Relaxed structures from a DFT study of the fcc Rh(111) / MnP-type NiSi(010) junction

They can include metastable forms and reference structures, such as a clean host or a free molecule. Learned potentials proposed many of the starting structures, and made any amorphous part.

The stack (Ni71Rh115Si71), relaxed in r2SCAN under constraints:
257
Lattice="11.6777 0 0 -0.8837 12.2543 0 0 0 35" pbc="T T F"
Rh 8.601 0.348 6.5
Rh 3.993 0.881 6.5
Rh 11.063 1.414 6.5
Rh 6.455 1.947 6.5
Rh 1.847 2.48 6.5
Rh 8.916 3.012 6.5
Rh 4.308 3.545 6.5
Rh 11.378 4.078 6.5
Rh 6.77 4.611 6.5
Rh 2.162 5.144 6.5
Rh 9.232 5.676 6.5
Rh 4.624 6.209 6.5
Rh 0.016 6.742 6.5
Rh 7.086 7.275 6.5
Rh 2.478 7.808 6.5
Rh 9.548 8.34 6.5
Rh 4.94 8.873 6.5
Rh 0.332 9.406 6.5
Rh 7.401 9.939 6.5
Rh 2.793 10.472 6.5
Rh 9.863 11.004 6.5
Rh 5.255 11.537 6.5
Rh 0.647 12.07 6.5
Rh 10.138 0.172 8.698
Rh 5.53 0.705 8.698
Rh 0.922 1.238 8.698
Rh 7.992 1.771 8.698
Rh 3.384 2.303 8.698
Rh 10.453 2.836 8.698
Rh 5.845 3.369 8.698
Rh 1.237 3.902 8.698
Rh 8.307 4.435 8.698
Rh 3.699 4.967 8.698
Rh 10.769 5.5 8.698
Rh 6.161 6.033 8.698
Rh 1.553 6.566 8.698
Rh 8.623 7.099 8.698
Rh 4.015 7.631 8.698
Rh 11.085 8.164 8.698
Rh 6.477 8.697 8.698
Rh 1.869 9.23 8.698
Rh 8.938 9.763 8.698
Rh 4.33 10.295 8.698
Rh -0.278 10.828 8.698
Rh 6.792 11.361 8.698
Rh 2.184 11.894 8.698
Rh 1.256 10.65 10.849
Rh 3.718 11.718 10.846
Rh 11.665 0.002 10.882
Rh 7.071 0.533 10.871
Rh 2.45 1.068 10.855
Rh 9.536 1.595 10.887
Rh 4.929 2.137 10.869
Rh 0.306 2.667 10.875
Rh 7.395 3.196 10.893
Rh 2.782 3.731 10.873
Rh 9.852 4.258 10.889
Rh 5.246 4.794 10.87
Rh 0.638 5.328 10.886
Rh 7.702 5.858 10.866
Rh 3.099 6.391 10.877
Rh 10.172 6.916 10.867
Rh 5.557 7.455 10.867
Rh 0.943 7.984 10.863
Rh 8.023 8.52 10.871
Rh 3.409 9.039 10.859
Rh 10.468 9.59 10.865
Rh 5.872 10.112 10.861
Rh 8.328 11.183 10.875
Rh 3.985 0.886 13.013
Rh 0.326 9.403 13.024
Rh 2.8 10.462 13.012
Rh 5.257 11.52 13.02
Rh 0.638 12.083 13.031
Rh 8.616 0.347 13.093
Rh 11.066 1.41 13.121
Rh 6.481 1.963 13.084
Rh 1.855 2.49 13.064
Rh 8.937 3.004 13.113
Rh 4.328 3.542 13.071
Rh -0.292 4.095 13.095
Rh 6.781 4.621 13.095
Rh 2.181 5.149 13.088
Rh 9.244 5.684 13.054
Rh 4.632 6.217 13.073
Rh 0.037 6.743 13.114
Rh 7.095 7.283 13.063
Rh 2.468 7.805 13.066
Rh 9.557 8.337 13.067
Rh 4.955 8.866 13.073
Rh 7.399 9.94 13.067
Rh 9.842 11.018 13.091
Rh 5.483 0.686 15.138
Rh 3.758 4.976 15.246
Rh 6.172 6.084 15.248
Rh 8.634 7.102 15.246
Rh -0.565 8.186 15.23
Rh 4.286 10.261 15.238
Rh -0.275 10.803 15.211
Rh 2.187 11.847 15.182
Rh 0.957 1.248 15.318
Rh 3.378 2.307 15.343
Rh 10.51 2.846 15.284
Rh 1.261 3.929 15.26
Rh 8.334 4.461 15.329
Rh 3.981 7.641 15.331
Rh 1.84 9.239 15.254
Rh 6.77 11.366 15.275
Rh 8 1.759 15.394
Rh 5.89 3.43 15.44
Rh 10.77 5.532 15.421
Rh 8.907 9.698 15.356
Rh 1.588 6.518 15.534
Rh 6.44 8.662 15.472
Rh 10.122 0.165 15.6
Si 5.043 11.57 17.042
Si 3.642 0.768 17.151
Si 7.723 3.236 17.222
Si 9.143 5.661 17.224
Si 2.306 8.027 17.206
Si 7.347 10.047 17.157
Si 9.959 10.553 17.18
Ni 0.8 11.857 17.241
Ni 6.008 1.673 17.308
Si 4.336 3.278 17.273
Si 0.458 5.22 17.28
Si 5.137 7.617 17.32
Si 11.53 0.857 17.382
Ni 9.901 7.861 17.442
Ni 0.291 9.466 17.419
Ni 0.839 2.885 17.5
Ni 2.682 4.81 17.511
Ni 5.387 5.282 17.489
Ni 7.368 7.218 17.496
Ni 2.817 10.345 17.477
Ni 8.085 0.222 17.579
Ni 9.788 2.233 17.614
Ni 10.787 5.879 19.046
Ni 1.681 6.558 19.03
Ni 4.345 1.714 19.143
Si 2.51 3.178 19.1
Ni 6.309 3.436 19.101
Si 11.046 3.534 19.054
Ni 8.845 4.123 19.069
Si 7.05 5.603 19.059
Si 3.911 5.991 19.061
Si -0.115 8.029 19.055
Ni 3.685 8.33 19.053
Si 8.492 8.395 19.123
Ni 6.26 8.953 19.057
Si 4.458 10.477 19.104
Ni 8.208 10.716 19.149
Si 1.294 10.837 19.14
Ni 10.733 11.447 19.127
Si 9.711 0.635 19.171
Ni 1.806 1.034 19.188
Si 6.607 1.023 19.272
Si 3.309 0.335 20.733
Si 7.764 2.794 20.744
Si 0.571 5.269 20.72
Si 9.119 5.644 20.749
Si 5.111 7.693 20.733
Si 1.965 8.073 20.717
Si 6.455 10.507 20.738
Si 0.128 0.774 20.776
Ni 9.97 2.267 20.783
Ni 0.848 2.922 20.764
Si 4.601 3.244 20.781
Ni 2.776 4.74 20.772
Ni 5.373 5.351 20.752
Ni 7.308 7.15 20.768
Ni 9.913 7.76 20.8
Ni 0.164 9.591 20.776
Si 9.649 10.1 20.769
Ni 2.729 10.222 20.778
Ni 4.616 12.033 20.818
Ni 8.085 0.4 20.852
Si 9.79 0.667 22.439
Ni 1.841 0.992 22.413
Si 6.601 1.115 22.449
Ni 4.395 1.625 22.432
Si 2.572 3.138 22.417
Ni 6.319 3.448 22.432
Si 11.101 3.563 22.431
Ni 8.892 4.07 22.422
Si 7.079 5.577 22.421
Ni 10.822 5.889 22.428
Si 3.929 5.998 22.42
Ni 1.721 6.519 22.42
Si -0.076 8.016 22.432
Ni 3.646 8.328 22.414
Si 8.429 8.442 22.426
Ni 6.223 8.955 22.43
Si 4.41 10.449 22.447
Ni 8.151 10.778 22.416
Si 1.258 10.901 22.424
Ni 10.726 11.421 22.435
Si 3.295 0.329 24.086
Ni 8.075 0.431 24.086
Si 0.145 0.746 24.086
Ni 9.994 2.253 24.086
Si 7.789 2.779 24.086
Ni 0.891 2.882 24.086
Si 4.639 3.197 24.086
Ni 2.811 4.704 24.086
Si 0.606 5.23 24.086
Ni 5.386 5.333 24.086
Si 9.133 5.648 24.086
Ni 7.305 7.155 24.086
Si 5.1 7.681 24.086
Ni 9.88 7.784 24.086
Si 1.95 8.099 24.086
Ni 0.122 9.606 24.086
Si 9.594 10.132 24.086
Ni 2.697 10.235 24.086
Si 6.444 10.55 24.086
Ni 4.616 12.057 24.086
Si 9.772 0.676 25.752
Ni 1.842 0.991 25.752
Si 6.622 1.094 25.752
Ni 4.417 1.62 25.752
Si 2.588 3.127 25.752
Ni 6.336 3.441 25.752
Si 11.116 3.544 25.752
Ni 8.911 4.071 25.752
Si 7.083 5.578 25.752
Ni 10.83 5.892 25.752
Si 3.933 5.995 25.752
Ni 1.728 6.521 25.752
Si -0.101 8.028 25.752
Ni 3.647 8.343 25.752
Si 8.427 8.446 25.752
Ni 6.222 8.972 25.752
Si 4.394 10.479 25.752
Ni 8.141 10.794 25.752
Si 1.244 10.897 25.752
Ni 10.716 11.423 25.752
Si 3.295 0.329 27.418
Ni 8.075 0.431 27.418
Si 0.145 0.746 27.418
Ni 9.994 2.253 27.418
Si 7.789 2.779 27.418
Ni 0.891 2.882 27.418
Si 4.639 3.197 27.418
Ni 2.811 4.704 27.418
Si 0.606 5.23 27.418
Ni 5.386 5.333 27.418
Si 9.133 5.648 27.418
Ni 7.305 7.155 27.418
Si 5.1 7.681 27.418
Ni 9.88 7.784 27.418
Si 1.95 8.099 27.418
Ni 0.122 9.606 27.418
Si 9.594 10.132 27.418
Ni 2.697 10.235 27.418
Si 6.444 10.55 27.418
Ni 4.616 12.057 27.418

The stack (Ni71Rh115Si71), relaxed in r2SCAN under constraints:
257
Lattice="11.6777 0 0 -0.8837 12.2543 0 0 0 35" pbc="T T F"
Rh 8.601 0.348 6.5
Rh 3.993 0.881 6.5
Rh 11.063 1.414 6.5
Rh 6.455 1.947 6.5
Rh 1.847 2.48 6.5
Rh 8.916 3.012 6.5
Rh 4.308 3.545 6.5
Rh 11.378 4.078 6.5
Rh 6.77 4.611 6.5
Rh 2.162 5.144 6.5
Rh 9.232 5.676 6.5
Rh 4.624 6.209 6.5
Rh 0.016 6.742 6.5
Rh 7.086 7.275 6.5
Rh 2.478 7.808 6.5
Rh 9.548 8.34 6.5
Rh 4.94 8.873 6.5
Rh 0.332 9.406 6.5
Rh 7.401 9.939 6.5
Rh 2.793 10.472 6.5
Rh 9.863 11.004 6.5
Rh 5.255 11.537 6.5
Rh 0.647 12.07 6.5
Rh 10.138 0.172 8.698
Rh 5.53 0.705 8.698
Rh 0.922 1.238 8.698
Rh 7.992 1.771 8.698
Rh 3.384 2.303 8.698
Rh 10.453 2.836 8.698
Rh 5.845 3.369 8.698
Rh 1.237 3.902 8.698
Rh 8.307 4.435 8.698
Rh 3.699 4.967 8.698
Rh 10.769 5.5 8.698
Rh 6.161 6.033 8.698
Rh 1.553 6.566 8.698
Rh 8.623 7.099 8.698
Rh 4.015 7.631 8.698
Rh 11.085 8.164 8.698
Rh 6.477 8.697 8.698
Rh 1.869 9.23 8.698
Rh 8.938 9.763 8.698
Rh 4.33 10.295 8.698
Rh -0.278 10.828 8.698
Rh 6.792 11.361 8.698
Rh 2.184 11.894 8.698
Rh 0 0.009 10.849
Rh 8.335 11.194 10.839
Rh 7.066 0.534 10.872
Rh 2.469 1.066 10.866
Rh 9.533 1.607 10.867
Rh 4.925 2.131 10.861
Rh 0.314 2.667 10.873
Rh 7.386 3.194 10.867
Rh 2.771 3.728 10.881
Rh 9.851 4.258 10.861
Rh 5.23 4.791 10.875
Rh 0.628 5.324 10.87
Rh 7.696 5.848 10.867
Rh 3.088 6.387 10.887
Rh 10.157 6.916 10.877
Rh 5.549 7.447 10.865
Rh 0.947 7.985 10.878
Rh 8.009 8.519 10.864
Rh 3.396 9.048 10.893
Rh 10.488 9.581 10.857
Rh 5.855 10.122 10.854
Rh 1.264 10.65 10.883
Rh 3.723 11.715 10.882
Rh 8.623 0.371 13.031
Rh 4.937 8.866 13.042
Rh 7.413 9.96 13.005
Rh 9.882 11.017 12.996
Rh 0.658 12.078 13.046
Rh 4.011 0.886 13.067
Rh 11.059 1.446 13.081
Rh 6.466 1.941 13.069
Rh 1.845 2.476 13.074
Rh 8.924 3.029 13.089
Rh 4.312 3.547 13.063
Rh -0.295 4.076 13.086
Rh 6.753 4.606 13.081
Rh 2.151 5.147 13.096
Rh 9.235 5.67 13.067
Rh 4.627 6.221 13.098
Rh 0.012 6.745 13.078
Rh 7.093 7.25 13.052
Rh 2.481 7.807 13.141
Rh 9.551 8.35 13.051
Rh 0.355 9.401 13.097
Rh 2.792 10.474 13.105
Rh 5.262 11.554 13.088
Rh 6.519 8.73 15.128
Rh 10.169 0.163 15.242
Rh 0.905 1.223 15.232
Rh 8.259 4.446 15.236
Rh 8.938 9.802 15.185
Rh -0.264 10.853 15.204
Rh 6.838 11.384 15.248
Rh 8.042 1.759 15.32
Rh 3.372 2.304 15.25
Rh 5.83 3.321 15.251
Rh 3.666 4.934 15.329
Rh 10.748 5.488 15.274
Rh 1.505 6.56 15.263
Rh 11.055 8.143 15.331
Rh 4.375 10.298 15.296
Rh 2.229 11.935 15.348
Rh 1.245 3.864 15.423
Rh 6.125 5.96 15.44
Rh 8.617 7.096 15.354
Rh 4.011 7.657 15.39
Rh 5.568 0.731 15.46
Rh 10.424 2.877 15.524
Rh 1.889 9.224 15.609
Si 6.11 10.071 17.07
Si 9.706 1.378 17.206
Si 2.874 3.736 17.237
Si 4.3 6.162 17.206
Si 8.411 8.626 17.171
Ni 10.349 9.812 17.233
Si 1.156 11.135 17.191
Si 3.779 11.616 17.165
Si 6.88 1.779 17.303
Si -0.124 4.179 17.273
Si 7.673 6.118 17.29
Ni 6.011 7.726 17.298
Ni 2.115 1.523 17.442
Si 0.483 8.544 17.394
Ni -0.86 12.209 17.396
Ni 4.65 2.175 17.485
Ni 6.63 4.109 17.495
Ni 9.333 4.582 17.504
Ni 11.173 6.513 17.521
Ni 8.317 11.301 17.465
Ni 2.232 7.166 17.603
Ni 3.934 9.169 17.58
Ni 10.334 2.842 19.032
Ni 1.228 3.52 19.045
Ni 5.758 0.444 19.056
Si 3.527 1.004 19.125
Ni 8.329 1.073 19.051
Si 0.45 1.369 19.054
Si 8.105 3.409 19.065
Si 4.966 3.792 19.056
Ni 3.176 5.278 19.064
Si 0.979 5.865 19.055
Ni 5.709 5.961 19.094
Si 9.502 6.215 19.102
Ni 7.67 7.685 19.148
Ni 0.403 10.2 19.132
Si 9.844 10.825 19.137
Si 6.681 11.182 19.115
Ni 10.206 8.366 19.179
Si 2.307 8.756 19.172
Ni 2.923 10.933 19.151
Si 5.412 8.367 19.271
Si 10.051 1.327 20.718
Si 6.906 1.705 20.734
Si 2.897 3.756 20.747
Si -0.232 4.128 20.72
Si 4.254 6.6 20.744
Si 8.711 9.065 20.734
Si 4.679 11.143 20.738
Ni 2.104 1.638 20.797
Ni 4.708 2.248 20.766
Ni 6.642 4.047 20.754
Ni 9.24 4.658 20.777
Si 7.414 6.153 20.784
Ni 11.169 6.476 20.761
Ni 2.049 7.13 20.79
Si 0.211 8.622 20.778
Ni 3.934 8.995 20.848
Ni 6.518 9.616 20.819
Ni 8.406 11.431 20.776
Si 1.483 11.552 20.771
Ni -0.708 12.063 20.778
Ni 5.794 0.441 22.431
Si 3.587 0.958 22.426
Ni 8.371 1.069 22.415
Si 0.416 1.382 22.434
Ni 10.296 2.879 22.422
Si 8.088 3.398 22.422
Ni 1.196 3.509 22.428
Si 4.937 3.82 22.422
Ni 3.125 5.327 22.424
Si 0.915 5.835 22.431
Ni 5.697 5.949 22.434
Si 9.446 6.261 22.418
Ni 7.623 7.772 22.433
Si 5.415 8.282 22.45
Ni 10.176 8.406 22.414
Si 2.229 8.732 22.441
Ni 0.408 10.231 22.437
Si 9.875 10.751 22.425
Ni 2.983 10.874 22.415
Si 6.724 11.203 22.448
Si 10.067 1.299 24.087
Ni 2.137 1.613 24.087
Si 6.917 1.716 24.087
Ni 4.712 2.242 24.087
Si 2.884 3.75 24.087
Ni 6.631 4.064 24.087
Si -0.266 4.167 24.087
Ni 9.206 4.693 24.087
Si 7.378 6.2 24.087
Ni 11.126 6.515 24.087
Si 4.228 6.618 24.087
Ni 2.023 7.144 24.087
Si 0.195 8.651 24.087
Ni 3.942 8.966 24.087
Si 8.723 9.069 24.087
Ni 6.517 9.595 24.087
Si 4.689 11.102 24.087
Ni 8.437 11.417 24.087
Si 1.539 11.52 24.087
Ni -0.666 12.046 24.087
Ni 5.795 0.425 25.753
Si 3.59 0.951 25.753
Ni 8.37 1.054 25.753
Si 0.44 1.369 25.753
Ni 10.289 2.876 25.753
Si 8.084 3.402 25.753
Ni 1.187 3.505 25.753
Si 4.934 3.82 25.753
Ni 3.106 5.327 25.753
Si 0.901 5.853 25.753
Ni 5.681 5.956 25.753
Si 9.429 6.271 25.753
Ni 7.6 7.778 25.753
Si 5.395 8.304 25.753
Ni 10.175 8.407 25.753
Si 2.245 8.722 25.753
Ni 0.417 10.229 25.753
Si 9.89 10.755 25.753
Ni 2.992 10.858 25.753
Si 6.74 11.172 25.753
Si 10.067 1.299 27.419
Ni 2.137 1.613 27.419
Si 6.917 1.716 27.419
Ni 4.712 2.242 27.419
Si 2.884 3.75 27.419
Ni 6.631 4.064 27.419
Si -0.266 4.167 27.419
Ni 9.206 4.693 27.419
Si 7.378 6.2 27.419
Ni 11.126 6.515 27.419
Si 4.228 6.618 27.419
Ni 2.023 7.144 27.419
Si 0.195 8.651 27.419
Ni 3.942 8.966 27.419
Si 8.723 9.069 27.419
Ni 6.517 9.595 27.419
Si 4.689 11.102 27.419
Ni 8.437 11.417 27.419
Si 1.539 11.52 27.419
Ni -0.666 12.046 27.419

The stack (Ni70Rh115Si70), relaxed in r2SCAN under constraints:
255
Lattice="11.6777 0 0 -0.8837 12.2543 0 0 0 35" pbc="T T F"
Rh 8.601 0.348 6.5
Rh 3.993 0.881 6.5
Rh 11.063 1.414 6.5
Rh 6.455 1.947 6.5
Rh 1.847 2.48 6.5
Rh 8.916 3.012 6.5
Rh 4.308 3.545 6.5
Rh 11.378 4.078 6.5
Rh 6.77 4.611 6.5
Rh 2.162 5.144 6.5
Rh 9.232 5.676 6.5
Rh 4.624 6.209 6.5
Rh 0.016 6.742 6.5
Rh 7.086 7.275 6.5
Rh 2.478 7.808 6.5
Rh 9.548 8.34 6.5
Rh 4.94 8.873 6.5
Rh 0.332 9.406 6.5
Rh 7.401 9.939 6.5
Rh 2.793 10.472 6.5
Rh 9.863 11.004 6.5
Rh 5.255 11.537 6.5
Rh 0.647 12.07 6.5
Rh 10.138 0.172 8.698
Rh 5.53 0.705 8.698
Rh 0.922 1.238 8.698
Rh 7.992 1.771 8.698
Rh 3.384 2.303 8.698
Rh 10.453 2.836 8.698
Rh 5.845 3.369 8.698
Rh 1.237 3.902 8.698
Rh 8.307 4.435 8.698
Rh 3.699 4.967 8.698
Rh 10.769 5.5 8.698
Rh 6.161 6.033 8.698
Rh 1.553 6.566 8.698
Rh 8.623 7.099 8.698
Rh 4.015 7.631 8.698
Rh 11.085 8.164 8.698
Rh 6.477 8.697 8.698
Rh 1.869 9.23 8.698
Rh 8.938 9.763 8.698
Rh 4.33 10.295 8.698
Rh -0.278 10.828 8.698
Rh 6.792 11.361 8.698
Rh 2.184 11.894 8.698
Rh 7.067 0.533 10.862
Rh 2.464 1.059 10.88
Rh 9.541 1.596 10.863
Rh 4.927 2.133 10.872
Rh 0.318 2.66 10.868
Rh 7.391 3.2 10.882
Rh 2.78 3.725 10.861
Rh 9.853 4.258 10.869
Rh 5.246 4.795 10.872
Rh 0.635 5.329 10.871
Rh 7.694 5.857 10.864
Rh 3.095 6.391 10.869
Rh 10.164 6.908 10.868
Rh 5.551 7.46 10.868
Rh 0.935 7.989 10.866
Rh 8.02 8.515 10.862
Rh 3.409 9.042 10.864
Rh 10.47 9.588 10.862
Rh 5.864 10.116 10.878
Rh 1.26 10.653 10.863
Rh 8.331 11.176 10.865
Rh 3.727 11.715 10.862
Rh -0.883 12.251 10.886
Rh 8.628 0.348 13.027
Rh 9.564 8.313 13.044
Rh 0.321 9.412 13.044
Rh 2.81 10.457 13.029
Rh 4.014 0.877 13.06
Rh 11.08 1.399 13.09
Rh 6.469 1.968 13.072
Rh 1.857 2.481 13.062
Rh 8.942 3.01 13.073
Rh 4.326 3.546 13.056
Rh -0.29 4.09 13.057
Rh 6.783 4.614 13.114
Rh 2.175 5.145 13.067
Rh 9.221 5.661 13.057
Rh 4.628 6.214 13.062
Rh 0.028 6.74 13.104
Rh 7.082 7.284 13.05
Rh 2.458 7.802 13.051
Rh 4.94 8.887 13.109
Rh 7.405 9.926 13.053
Rh 9.852 11.011 13.084
Rh 5.261 11.536 13.064
Rh 0.664 12.073 13.092
Rh 5.574 0.717 15.22
Rh 8.021 1.75 15.221
Rh 10.538 2.828 15.218
Rh 1.251 3.916 15.225
Rh 3.728 4.97 15.227
Rh 6.149 6.076 15.236
Rh 8.583 7.088 15.225
Rh 3.959 7.635 15.241
Rh 1.831 9.231 15.211
Rh -0.304 10.83 15.237
Rh 6.819 11.351 15.18
Rh 3.398 2.285 15.284
Rh 10.733 5.502 15.333
Rh -0.584 8.176 15.263
Rh 8.896 9.661 15.25
Rh 2.22 11.829 15.285
Rh 0.991 1.225 15.417
Rh 8.333 4.369 15.428
Rh 4.317 10.33 15.398
Rh 10.114 0.142 15.496
Rh 5.861 3.4 15.484
Rh 1.556 6.514 15.524
Rh 6.421 8.703 15.485
Si 2.875 0.838 17.157
Si 7.396 2.875 17.213
Si 4.23 3.223 17.233
Si 0.291 5.218 17.245
Si 9.031 5.735 17.175
Si 6.02 10.491 17.189
Si 9.458 10.584 17.204
Si 11.423 0.769 17.327
Si 4.942 7.632 17.273
Si 1.697 8.096 17.255
Ni 7.752 0.417 17.388
Ni 9.616 2.262 17.431
Ni 0.574 2.885 17.43
Ni 2.507 4.791 17.428
Ni 5.15 5.298 17.424
Ni 7.155 7.193 17.447
Ni 9.609 7.995 17.378
Ni -0.097 9.647 17.441
Ni 2.418 10.296 17.409
Ni 4.182 12.06 17.443
Si 6.268 1.106 18.919
Ni 8.57 4.12 18.93
Si 9.402 0.694 19.005
Ni 1.507 1.025 19.008
Ni 4.058 1.673 18.989
Si 2.25 3.185 18.992
Ni 6.009 3.433 18.973
Si 10.769 3.564 18.956
Si 6.798 5.59 18.971
Ni 10.53 5.91 18.969
Si 3.646 6.014 18.963
Ni 1.41 6.548 18.976
Si -0.392 8.048 18.958
Ni 3.356 8.32 18.955
Si 8.154 8.526 18.983
Ni 5.914 8.995 18.959
Si 4.074 10.46 18.985
Ni 7.816 10.809 18.967
Si 0.961 10.964 18.975
Ni 10.42 11.487 19.052
Si 2.974 0.349 20.639
Ni 7.728 0.459 20.636
Si 7.456 2.808 20.615
Ni 0.561 2.929 20.646
Si 4.314 3.233 20.639
Si 0.29 5.262 20.633
Ni 5.082 5.359 20.641
Si 8.825 5.671 20.614
Ni 7.008 7.184 20.627
Si 4.8 7.7 20.626
Si 1.642 8.122 20.622
Ni -0.177 9.635 20.639
Si 9.277 10.151 20.63
Si 6.124 10.568 20.623
Ni 4.3 12.077 20.627
Si 11.483 0.811 20.669
Ni 9.657 2.291 20.653
Ni 2.497 4.742 20.658
Ni 9.582 7.815 20.654
Ni 2.388 10.258 20.658
Si 9.439 0.698 22.293
Ni 1.519 1.021 22.301
Si 6.294 1.125 22.293
Ni 4.092 1.644 22.296
Si 2.27 3.152 22.297
Ni 6.015 3.469 22.294
Si 10.788 3.584 22.299
Ni 8.584 4.098 22.292
Si 6.773 5.605 22.288
Ni 10.51 5.92 22.295
Si 3.62 6.029 22.294
Ni 1.412 6.547 22.294
Si -0.405 8.053 22.293
Ni 3.333 8.365 22.29
Si 8.109 8.473 22.292
Ni 5.905 8.995 22.294
Si 4.084 10.502 22.292
Ni 7.817 10.816 22.293
Si 0.92 10.928 22.297
Ni 10.391 11.449 22.293
Si 2.977 0.355 23.952
Ni 7.758 0.458 23.952
Si 11.505 0.773 23.952
Ni 9.677 2.28 23.952
Si 7.472 2.806 23.952
Ni 0.574 2.909 23.952
Si 4.322 3.224 23.952
Ni 2.494 4.731 23.952
Si 0.288 5.257 23.952
Ni 5.069 5.36 23.952
Si 8.816 5.674 23.952
Ni 6.988 7.181 23.952
Si 4.783 7.708 23.952
Ni 9.563 7.811 23.952
Si 1.633 8.125 23.952
Ni -0.195 9.632 23.952
Si 9.277 10.159 23.952
Ni 2.38 10.261 23.952
Si 6.127 10.576 23.952
Ni 4.299 12.083 23.952
Si 9.455 0.702 25.619
Ni 1.525 1.017 25.619
Si 6.305 1.12 25.619
Ni 4.1 1.646 25.619
Si 2.271 3.153 25.619
Ni 6.019 3.468 25.619
Si 10.799 3.571 25.619
Ni 8.594 4.097 25.619
Si 6.766 5.604 25.619
Ni 10.513 5.919 25.619
Si 3.616 6.022 25.619
Ni 1.41 6.548 25.619
Si -0.418 8.055 25.619
Ni 3.33 8.37 25.619
Si 8.11 8.473 25.619
Ni 5.905 8.999 25.619
Si 4.076 10.506 25.619
Ni 7.824 10.821 25.619
Si 0.927 10.923 25.619
Ni 10.399 11.45 25.619
Si 2.977 0.355 27.285
Ni 7.758 0.458 27.285
Si 11.505 0.773 27.285
Ni 9.677 2.28 27.285
Si 7.472 2.806 27.285
Ni 0.574 2.909 27.285
Si 4.322 3.224 27.285
Ni 2.494 4.731 27.285
Si 0.288 5.257 27.285
Ni 5.069 5.36 27.285
Si 8.816 5.674 27.285
Ni 6.988 7.181 27.285
Si 4.783 7.708 27.285
Ni 9.563 7.811 27.285
Si 1.633 8.125 27.285
Ni -0.195 9.632 27.285
Si 9.277 10.159 27.285
Ni 2.38 10.261 27.285
Si 6.127 10.576 27.285
Ni 4.299 12.083 27.285
